Relaxed surfaces of ZnS (P42/mnm)

Miller indices refer to the conventional cell with roughly a = 6.6 Å, c = 3.9 Å. A slab's termination, or an adsorbate's site, needn't be the most stable one. Unless it was free, the lattice is the bulk crystal's, which may come from another functional.

A (100) slab (8 S and 8 Zn atoms), relaxed in r2SCAN:
16
Lattice="3.8336 0 0 0 6.5516 0 0 0 24.7608" pbc="T T F"
S 1.917 5.226 6.947
Zn 1.917 0.803 7.545
S 0 1.998 7.883
Zn 0 4.454 7.926
Zn 0 2.172 10.263
S 0 4.518 10.328
S 1.917 1.23 11.148
Zn 1.917 5.405 11.243
Zn 1.917 1.147 13.518
S 1.917 5.321 13.613
S 0 2.034 14.433
Zn 0 4.38 14.497
Zn 0 2.098 16.835
S 0 4.554 16.878
Zn 1.917 5.748 17.215
S 1.917 1.326 17.814

A (301) slab (24 S and 24 Zn atoms), relaxed in r2SCAN:
48
Lattice="6.5516 0 0 0 13.2359 0 0 0 23.6632" pbc="T T F"
S 5.258 5.514 6.915
S 4.57 12.131 6.915
S 1.216 1.195 7.035
S 2.06 7.813 7.035
Zn 0.85 5.993 7.42
Zn 2.425 12.611 7.42
Zn 5.636 0.739 7.604
Zn 4.191 7.357 7.604
Zn 2.125 2.279 8.843
Zn 1.151 8.896 8.843
S 4.518 2.275 8.887
S 5.309 8.893 8.887
Zn 5.411 4.407 8.973
Zn 4.416 11.025 8.973
S 1.264 4.419 9.1
S 2.011 11.037 9.1
S 4.539 5.633 10.759
S 5.288 12.251 10.759
S 1.987 1.134 10.95
Zn 2.161 5.616 10.858
S 1.288 7.752 10.95
Zn 1.115 12.234 10.858
Zn 4.353 1.133 10.966
Zn 5.474 7.751 10.966
Zn 1.078 2.33 12.698
S 5.263 2.329 12.713
Zn 2.198 8.948 12.698
S 4.564 8.947 12.713
Zn 4.391 4.465 12.805
Zn 5.437 11.083 12.805
S 2.012 4.448 12.904
S 1.263 11.066 12.904
S 5.287 5.662 14.564
S 4.54 12.28 14.564
Zn 1.14 5.674 14.69
Zn 2.135 12.292 14.69
S 1.243 1.188 14.777
Zn 5.401 1.185 14.82
S 2.033 7.806 14.777
Zn 4.426 7.802 14.82
Zn 2.36 2.724 16.06
Zn 0.916 9.342 16.06
Zn 5.701 4.088 16.243
Zn 4.126 10.706 16.243
S 4.491 2.268 16.629
S 5.336 8.886 16.629
S 1.294 4.567 16.748
S 1.982 11.185 16.748

A (110) slab (12 S and 12 Zn atoms), relaxed in r2SCAN:
24
Lattice="3.8336 0 0 0 9.2653 0 0 0 27.838" pbc="T T F"
S 0 7.316 7.097
Zn 1.917 6.194 7.659
S 1.917 4.208 8.661
Zn 0 8.657 8.862
S 1.917 0.045 9.895
Zn 0 4.373 9.893
S 0 6.312 11.428
Zn 1.917 7.58 11.603
S 0 2.826 11.732
Zn 1.917 1.567 11.772
Zn 0 4.705 13.156
S 1.917 9.115 13.389
S 1.917 4.783 14.449
Zn 0 9.193 14.682
S 0 1.807 16.106
Zn 1.917 3.066 16.066
Zn 1.917 6.318 16.235
S 0 7.586 16.41
Zn 0 0.26 17.945
S 1.917 4.588 17.943
Zn 0 5.241 18.976
S 1.917 0.424 19.177
Zn 1.917 7.704 20.178
S 0 6.582 20.741

A (201) slab (20 S and 20 Zn atoms), relaxed in r2SCAN:
40
Lattice="6.5516 0 0 0 10.085 0 0 0 25.7678" pbc="T T F"
S 5.247 8.001 6.898
S 2.065 0.155 7.471
Zn 0.822 8.406 7.484
Zn 4.201 9.688 7.922
S 4.571 4.382 8.071
Zn 2.456 4.7 8.678
Zn 5.306 6.451 8.67
S 1.189 6.534 8.861
S 5.326 0.888 9.446
Zn 1.166 0.877 9.456
Zn 4.477 2.989 9.932
S 2.052 2.917 10.108
S 4.508 7.399 10.677
Zn 2.133 7.385 10.814
S 1.245 9.444 11.317
Zn 5.428 9.449 11.259
S 5.324 3.818 11.925
Zn 1.139 3.772 12.046
Zn 4.421 5.864 12.488
S 2.047 5.828 12.583
S 4.505 0.232 13.185
Zn 2.131 0.196 13.28
Zn 5.413 2.288 13.722
S 1.227 2.242 13.843
Zn 1.123 6.696 14.509
S 5.307 6.701 14.45
Zn 4.418 8.76 14.954
S 2.044 8.746 15.091
S 4.5 3.143 15.66
Zn 2.074 3.071 15.836
S 1.225 5.172 16.322
Zn 5.386 5.183 16.312
S 5.363 9.611 16.907
Zn 4.095 1.36 17.09
Zn 1.245 9.694 17.098
S 1.981 1.678 17.697
Zn 2.351 6.457 17.845
S 4.487 5.905 18.297
Zn 5.729 7.739 18.284
S 1.304 8.144 18.87
